Relaxed point defects in ZnAl3GeN5 (Cm)

Each is one defect in a periodic cell, named by the atoms that it adds and removes. Nearby atoms may have rearranged, and its site needn't be the most stable one. Unless it was free, the lattice is the bulk crystal's, which may come from another functional.

One interstitial Cu atom (Al24CuGe8N40Zn8, charge +3, atomic moments summing to 1.6 μB), loosely relaxed in r2SCAN:
81
Lattice="-4.2156 7.835 -5.295 -4.2156 -7.835 -5.295 -10.3824 0 0.0137" pbc="T T T"
Ge -8.434 0.005 -10.567
N -16.979 -0.015 -10.163
Al -16.464 -1.576 -9.265
Zn -11.277 0.008 -9.321
Al -16.469 1.54 -9.265
N -14.571 -1.539 -8.927
N -9.287 0.008 -8.909
N -14.578 1.543 -8.937
Al -14.142 -3.157 -7.952
Al -8.912 -1.586 -7.979
Al -8.927 1.607 -7.977
Ge -14.12 0.004 -7.922
Al -14.118 3.116 -7.929
N -7.064 -1.671 -7.672
N -7.063 1.666 -7.679
N -12.249 -3.154 -7.636
N -12.299 0.035 -7.56
N -12.239 3.143 -7.621
Al -11.843 -1.556 -6.766
Zn -6.552 -0.004 -6.661
Ge -11.759 -4.709 -6.628
Ge -6.549 -3.143 -6.648
Al -11.775 1.579 -6.606
Ge -6.572 3.115 -6.613
Ge -11.735 4.684 -6.604
N -9.899 1.535 -6.358
N -9.913 -4.814 -6.344
N -15.094 -3.046 -6.342
N -9.917 -1.423 -6.335
N -14.958 -0.002 -6.25
N -15.103 3.049 -6.339
N -9.904 4.799 -6.325
N -15.105 6.346 -6.267
Al -9.375 -6.291 -5.292
Zn -4.25 -4.703 -5.292
Zn -9.294 -3.277 -5.311
Al -14.606 -1.581 -5.3
Ge -9.29 0.142 -5.344
Al -14.574 1.573 -5.294
Al -9.374 6.265 -5.284
Zn -9.406 3.174 -5.247
Zn -4.222 4.671 -5.241
N -7.551 -6.137 -5.003
N -12.615 -4.76 -4.973
N -7.379 -3.11 -4.967
N -12.743 -1.729 -5.027
N -12.741 1.71 -5.024
N -7.398 3.101 -4.954
N -12.597 4.713 -4.953
N -7.548 6.145 -4.988
N -7.515 0.011 -4.875
Cu -10.861 -1.587 -4.599
Al -7.024 -4.697 -3.975
Al -7.042 -1.569 -3.967
Al -7.025 1.577 -3.954
Al -12.225 3.148 -3.968
Al -7.034 4.678 -3.993
Al -12.369 -3.276 -3.913
Zn -12.364 0.15 -3.928
N -5.147 -1.542 -3.64
N -10.208 -0.007 -3.631
N -5.14 1.532 -3.638
N -5.225 -4.676 -3.543
N -10.48 -3.13 -3.476
N -10.426 3.129 -3.525
N -5.241 4.681 -3.502
Al -4.703 3.127 -2.651
Al -4.74 -3.146 -2.63
Ge -4.698 -0.008 -2.606
Al -9.889 1.607 -2.626
Al -9.83 -1.591 -2.468
N -8.004 -1.681 -2.358
N -8.031 1.661 -2.372
N -2.86 -3.14 -2.284
N -2.824 3.12 -2.32
N -2.879 -0.011 -2.211
Al -2.371 -1.572 -1.274
Zn -7.535 0.004 -1.321
Al -2.367 1.565 -1.286
N -5.565 -0.009 -0.958
N -10.879 1.458 -1.033

One interstitial Cu atom (Al24CuGe8N40Zn8, charge -1), relaxed in r2SCAN:
81
Lattice="-4.2156 7.835 -5.295 -4.2156 -7.835 -5.295 -10.3824 0 0.0137" pbc="T T T"
Ge -8.433 -0.007 -10.561
N -16.986 -0.003 -10.097
Zn -11.275 0.008 -9.294
Al -16.45 -1.582 -9.239
Al -16.451 1.57 -9.236
N -14.553 -1.557 -8.918
N -9.281 -0.025 -8.906
N -14.562 1.57 -8.871
Al -14.113 -3.192 -7.993
Al -8.928 -1.587 -7.935
Ge -14.092 -0.001 -7.907
Al -8.929 1.533 -7.933
Al -14.117 3.159 -7.895
N -7.061 -1.691 -7.667
N -7.06 1.668 -7.663
N -12.235 -3.134 -7.613
N -12.226 3.126 -7.598
N -12.279 -0.006 -7.521
Ge -11.749 -4.694 -6.61
Ge -6.564 -3.154 -6.614
Al -11.764 -1.569 -6.596
Zn -6.56 -0.013 -6.649
Al -11.772 1.558 -6.591
Ge -6.544 3.118 -6.608
Ge -11.744 4.694 -6.61
N -15.089 -3.128 -6.432
N -9.893 4.814 -6.352
N -9.905 -4.784 -6.318
N -9.91 -1.491 -6.33
N -14.963 -0.027 -6.254
N -9.914 1.462 -6.332
N -15.085 3.024 -6.309
N -15.014 6.309 -6.262
Al -14.557 -1.675 -5.432
Ge -9.401 -0.015 -5.304
Al -14.566 1.546 -5.251
Zn -9.428 3.131 -5.29
Al -9.35 6.284 -5.292
Al -9.357 -6.212 -5.225
Zn -4.221 -4.705 -5.247
Zn -9.406 -3.13 -5.238
Zn -4.197 4.657 -5.218
N -7.532 -6.126 -4.987
N -12.724 -1.709 -5.008
N -12.732 1.686 -5.01
N -7.432 3.127 -4.97
N -7.53 6.136 -4.98
N -12.579 -4.724 -4.938
N -7.411 -3.104 -4.948
N -7.58 0.006 -4.939
N -12.561 4.703 -4.93
Al -7.022 -4.683 -3.967
Al -12.21 -3.155 -3.96
Zn -12.136 0.059 -4.01
Al -7.094 1.568 -3.991
Al -12.228 3.119 -3.957
Al -7.024 4.684 -3.966
N -5.129 -1.935 -3.896
Al -6.997 -1.514 -3.937
N -5.188 1.735 -3.687
N -10.187 -0.018 -3.616
N -10.421 3.103 -3.556
N -5.234 -4.786 -3.513
N -10.422 -3.151 -3.501
N -5.234 4.713 -3.503
Cu -3.764 -0.924 -3.138
Al -4.713 -3.258 -2.657
Al -9.904 -1.601 -2.626
Ge -5.57 0.153 -2.592
Al -9.916 1.573 -2.633
Al -4.709 3.179 -2.628
N -8.064 -1.711 -2.352
N -8.068 1.702 -2.357
N -2.8 -3.147 -2.301
N -2.825 3.12 -2.309
N -2.572 -0.011 -2.154
Zn -7.67 -0.016 -1.281
Al -2.349 1.556 -1.277
Al -2.279 -1.58 -1.215
N -10.841 1.481 -0.994
N -5.636 0.066 -0.721

One interstitial Cu atom (Al24CuGe8N40Zn8, atomic moments summing to 0.7 μB), loosely relaxed in r2SCAN:
81
Lattice="-4.2156 7.835 -5.295 -4.2156 -7.835 -5.295 -10.3824 0 0.0137" pbc="T T T"
Ge -8.423 -0.002 -10.563
N -16.971 0 -10.121
Zn -11.273 0.007 -9.275
Al -16.456 -1.574 -9.242
Al -16.456 1.567 -9.239
N -14.556 -1.552 -8.916
N -9.276 -0.021 -8.909
N -14.564 1.563 -8.886
Al -14.119 -3.186 -7.979
Al -8.938 -1.587 -7.934
Ge -14.092 0.002 -7.91
Al -8.932 1.541 -7.937
Al -14.122 3.156 -7.899
N -7.07 -1.683 -7.666
N -7.065 1.674 -7.664
N -12.241 -3.134 -7.594
N -12.231 3.134 -7.598
N -12.284 -0.003 -7.507
Ge -11.749 -4.702 -6.61
Ge -6.581 -3.157 -6.631
Al -11.778 -1.562 -6.574
Zn -6.574 -0.005 -6.645
Al -11.771 1.566 -6.591
Ge -6.554 3.126 -6.609
Ge -11.75 4.7 -6.609
N -15.109 -3.122 -6.417
N -9.907 -4.798 -6.323
N -9.916 -1.485 -6.319
N -14.976 -0.015 -6.263
N -9.908 1.465 -6.328
N -15.095 3.03 -6.31
N -9.902 4.811 -6.341
N -15.023 6.321 -6.268
Al -14.605 -1.655 -5.45
Ge -9.399 -0.009 -5.295
Al -14.566 1.55 -5.275
Zn -9.427 3.13 -5.279
Al -9.353 6.263 -5.277
Al -9.36 -6.22 -5.232
Zn -4.222 -4.707 -5.25
Zn -9.43 -3.138 -5.247
Zn -4.204 4.666 -5.222
N -7.539 -6.139 -4.982
N -7.432 -3.132 -4.969
N -12.765 -1.703 -4.984
N -12.739 1.702 -5.012
N -7.426 3.129 -4.962
N -7.537 6.138 -4.965
N -12.582 -4.726 -4.941
N -7.566 0 -4.899
N -12.569 4.713 -4.934
Al -7.035 -4.694 -3.967
Al -12.208 -3.167 -3.961
Al -7.063 -1.57 -3.976
Zn -12.115 0.124 -3.995
Al -7.095 1.577 -3.986
Al -12.226 3.134 -3.96
Al -7.03 4.687 -3.953
N -5.202 -1.859 -3.859
N -5.193 1.678 -3.677
N -10.189 -0.012 -3.61
N -5.242 -4.77 -3.519
N -10.424 -3.147 -3.498
N -10.419 3.108 -3.544
N -5.237 4.701 -3.502
Cu -3.596 -1.087 -3.235
Al -4.744 -3.258 -2.64
Al -9.903 -1.594 -2.623
Ge -5.268 0.115 -2.588
Al -9.904 1.577 -2.627
Al -4.713 3.174 -2.626
N -8.045 -1.689 -2.363
N -8.045 1.682 -2.361
N -2.821 -3.129 -2.304
N -2.832 3.117 -2.318
N -2.635 0.009 -2.142
Zn -7.611 -0.009 -1.303
Al -2.349 1.571 -1.267
Al -2.284 -1.565 -1.189
N -10.845 1.482 -0.998
N -5.617 0.042 -0.773

One interstitial Cu atom (Al24CuGe8N40Zn8, charge +2, atomic moments summing to 0.9 μB), relaxed in r2SCAN:
81
Lattice="-4.2156 7.835 -5.295 -4.2156 -7.835 -5.295 -10.3824 0 0.0137" pbc="T T T"
Ge -8.426 0 -10.569
N -16.975 -0.001 -10.159
Zn -11.276 0 -9.255
Al -16.459 -1.556 -9.243
Al -16.459 1.555 -9.244
N -14.564 -1.532 -8.894
N -9.276 -0.001 -8.921
N -14.564 1.531 -8.895
Al -8.921 -1.584 -7.952
Al -8.921 1.582 -7.951
Al -14.116 -3.147 -7.926
Ge -14.094 0 -7.877
Al -14.116 3.146 -7.928
N -7.06 -1.665 -7.666
N -7.059 1.663 -7.667
N -12.227 -3.169 -7.605
N -12.227 3.168 -7.605
N -12.276 0 -7.446
Al -11.725 -1.633 -6.651
Al -11.725 1.632 -6.652
Ge -11.716 -4.702 -6.586
Ge -6.577 -3.129 -6.627
Zn -6.566 -0.001 -6.632
Ge -6.576 3.127 -6.627
Ge -11.715 4.7 -6.585
N -9.88 -4.796 -6.308
N -15.115 -3.072 -6.341
N -9.889 -1.486 -6.326
N -9.889 1.485 -6.326
N -15.115 3.072 -6.343
N -9.879 4.795 -6.307
N -14.943 0 -6.199
Al -9.376 -6.267 -5.258
Zn -4.215 -4.692 -5.254
Zn -9.392 -3.141 -5.251
Al -4.261 -1.634 -5.307
Ge -9.374 -0.001 -5.318
Al -4.261 1.633 -5.307
Zn -4.214 4.689 -5.254
Al -9.377 6.266 -5.257
Zn -9.391 3.139 -5.249
N -12.772 -1.812 -5.069
N -12.773 1.813 -5.069
N -7.385 -3.103 -4.953
N -7.384 3.1 -4.953
N -7.566 -6.126 -4.91
N -12.587 -4.733 -4.936
N -7.545 -0.001 -4.871
N -12.588 4.732 -4.936
N -7.567 6.124 -4.909
Zn -12.616 0.001 -4.783
Al -7.044 -1.564 -3.963
Al -7.045 1.562 -3.962
Al -7.026 -4.657 -3.95
Al -12.21 -3.17 -3.929
Al -12.21 3.17 -3.928
Al -7.026 4.655 -3.95
N -5.146 -1.543 -3.621
N -10.04 -0.002 -3.567
N -5.146 1.541 -3.621
N -5.22 -4.688 -3.52
N -10.407 -3.152 -3.518
N -10.407 3.15 -3.517
N -5.22 4.687 -3.522
Cu -11.692 -0.013 -2.774
Al -4.717 -3.153 -2.622
Al -9.796 -1.658 -2.636
Ge -4.729 -0.001 -2.59
Al -9.799 1.654 -2.634
Al -4.716 3.151 -2.623
N -2.833 -3.126 -2.299
N -7.976 -1.687 -2.343
N -7.977 1.685 -2.344
N -2.833 3.124 -2.299
N -2.964 -0.002 -2.012
Zn -7.542 -0.001 -1.318
Al -2.424 -1.637 -1.182
Al -2.421 1.633 -1.183
N -10.898 -1.448 -1.072
N -10.897 1.451 -1.067
N -5.569 0 -0.929

One interstitial Cu atom (Al60CuGe20N100Zn20, charge +1), relaxed in r2SCAN:
201
Lattice="11.3579 0 -5.3156 -3.24 7.835 -10.5969 3.24 7.835 10.5969" pbc="T T T"
N 7.274 7.833 -14.247
Ge 2.456 7.843 -13.216
N 4.271 7.837 -12.838
Al 4.782 6.278 -11.901
Al 4.781 9.399 -11.905
N 6.649 6.354 -11.656
N 6.649 9.315 -11.655
N 1.578 7.837 -11.566
Zn 7.145 4.696 -10.586
Al 1.985 6.272 -10.604
Ge 7.138 7.833 -10.622
Al 1.985 9.404 -10.607
Zn 7.138 10.977 -10.593
N 9.159 4.717 -10.284
N 3.81 6.14 -10.322
N 3.812 9.528 -10.32
N 9.153 10.952 -10.286
N -1.403 7.834 -10.183
N 8.982 7.834 -10.2
Al 9.52 3.137 -9.298
Al 9.491 6.267 -9.302
Zn 4.301 7.829 -9.331
Al 9.487 9.401 -9.305
N 0.997 6.293 -8.951
N 6.302 7.83 -8.951
N 1.001 9.371 -8.948
N 6.128 4.678 -8.85
N 6.127 10.987 -8.845
Al 6.643 3.142 -7.963
Al 6.645 6.237 -7.998
Al 6.652 9.42 -8.004
Ge 1.452 7.825 -7.932
N -1.879 6.159 -7.684
N 8.508 6.16 -7.702
N -1.881 9.511 -7.688
N 8.511 9.507 -7.702
N 3.326 10.985 -7.661
N 8.532 3.128 -7.638
N 3.337 4.704 -7.633
N 3.274 7.811 -7.563
N 8.528 12.541 -7.637
Ge 9.015 4.696 -6.654
Zn -1.394 7.834 -6.654
Zn 9.016 7.831 -6.675
Al 3.746 9.399 -6.737
Ge 9.018 10.972 -6.66
Al 8.993 1.563 -6.609
Al 3.8 6.261 -6.617
Al 8.992 14.108 -6.609
N 10.862 1.481 -6.358
N 5.666 3.025 -6.365
N 0.473 4.798 -6.356
N 10.858 4.803 -6.367
N 5.676 6.316 -6.369
N 5.681 9.277 -6.402
N 0.467 10.871 -6.357
N 10.853 10.867 -6.359
N 5.658 12.658 -6.372
N 10.86 14.188 -6.357
N 0.594 7.83 -6.272
N 10.986 7.836 -6.279
Al 6.2 1.567 -5.314
Zn 0.965 3.137 -5.276
Zn 11.348 3.14 -5.286
Zn 6.165 4.659 -5.276
Al 0.993 6.258 -5.316
Ge 6.247 7.742 -5.346
Al 0.974 9.401 -5.317
Zn 6.251 11.088 -5.322
Zn 11.346 12.532 -5.283
N 2.789 9.579 -5.056
N 8.025 1.688 -5.026
N 2.986 3.113 -4.979
N 8.179 4.717 -4.982
N 2.827 6.118 -5.035
N 8.195 10.95 -4.977
N 2.968 12.598 -4.988
N 8.022 13.975 -5.025
N 8.049 7.825 -4.895
Cu 4.71 9.413 -4.614
Al 3.325 1.571 -3.986
Al 8.541 3.134 -3.997
Al 3.352 4.675 -3.988
Al 8.535 6.25 -3.983
Zn 3.229 7.702 -3.953
Al 8.53 9.401 -3.985
Al 3.245 11.085 -3.951
Al 8.55 12.541 -3.989
N 5.225 1.538 -3.65
N 10.423 6.296 -3.657
N 10.42 9.372 -3.657
N 0.034 6.3 -3.645
N 5.388 7.804 -3.611
N 0.027 9.373 -3.643
N 5.224 14.14 -3.649
N -0.037 3.15 -3.53
N 10.341 3.15 -3.545
N 5.152 4.681 -3.536
N 5.128 11.007 -3.482
N -0.045 12.521 -3.526
N 10.344 12.52 -3.541
Al 0.472 1.585 -2.661
Al 10.849 1.584 -2.682
Al 5.668 3.142 -2.652
Al 10.859 4.686 -2.664
Al 10.862 10.982 -2.662
Al 10.853 14.086 -2.678
Al 0.475 4.686 -2.649
Al 5.672 6.221 -2.644
Ge 0.489 7.835 -2.615
Ge 10.887 7.834 -2.631
Al 0.453 10.984 -2.641
Al 5.672 12.55 -2.639
Al 5.729 9.425 -2.53
N 2.341 1.677 -2.389
N 7.538 6.156 -2.395
N 7.569 9.518 -2.377
N 2.339 13.999 -2.388
N 7.558 3.127 -2.334
N 2.367 4.709 -2.328
N 2.338 10.974 -2.302
N 7.56 12.547 -2.331
N 2.309 7.836 -2.214
Ge 2.848 3.135 -1.34
Ge 8.045 4.695 -1.349
Al 2.825 6.261 -1.284
Zn 8.035 7.821 -1.344
Al 2.824 9.405 -1.287
Ge 8.062 10.99 -1.334
Ge 2.843 12.552 -1.324
N 4.693 3.034 -1.054
N 9.887 4.803 -1.064
N 9.898 10.871 -1.06
N 4.694 6.354 -1.04
N 10.011 7.836 -0.98
N 4.689 9.311 -1.006
N 4.69 12.64 -1.048
Zn 5.182 4.69 0.026
Al 0.034 6.264 -0.004
Al 10.418 6.27 -0.021
Ge 5.183 7.82 0.019
Al 0.035 9.403 0
Al 10.422 9.401 -0.016
Zn 5.184 10.989 0.044
N 2.009 3.12 0.326
N 7.202 4.726 0.314
N 1.855 6.147 0.288
N 12.241 6.146 0.271
N 1.857 9.527 0.288
N 12.244 9.525 0.272
N 7.204 10.951 0.32
N 2.004 12.553 0.333
N 7.03 7.835 0.41
Al 2.339 1.569 1.31
Al 7.57 3.151 1.283
Al 2.368 4.699 1.313
Al 12.753 4.698 1.294
Al 7.542 6.27 1.308
Zn 2.344 7.836 1.3
Zn 12.729 7.836 1.283
Al 7.542 9.401 1.31
Al 2.372 10.973 1.317
Al 7.566 12.529 1.305
Al 2.339 14.103 1.317
N 9.44 6.301 1.639
N 9.441 9.37 1.64
N 4.343 7.833 1.673
N 4.168 4.694 1.763
N 4.171 10.982 1.77
Al 4.667 3.154 2.633
Al 9.882 4.697 2.621
Al 4.679 6.252 2.638
Al 4.683 9.42 2.637
Al 4.685 12.52 2.643
Ge 9.908 7.837 2.669
N 6.551 6.165 2.901
N 6.552 9.511 2.901
N 1.387 4.711 2.975
N 1.388 10.96 2.975
N 1.341 7.838 3.068
N 11.723 7.834 3.054
Ge 7.051 4.711 3.943
Zn 7.043 7.842 3.942
Ge 7.062 10.967 3.949
Ge 1.861 3.139 3.953
Al 1.847 6.276 4.002
Al 1.852 9.398 4.005
Ge 1.868 12.531 3.957
N 3.714 6.361 4.255
N 9.027 7.839 4.319
N 3.719 9.315 4.254
Zn 4.176 4.706 5.315
Al 9.439 6.286 5.285
Ge 4.208 7.84 5.297
Ge 14.589 7.836 5.279
N 6.054 7.847 5.707
Al 6.564 6.298 6.615
Zn 11.754 7.836 6.583
N 3.374 7.836 6.965
Al 3.708 6.254 7.936
Zn 6.073 7.841 9.25
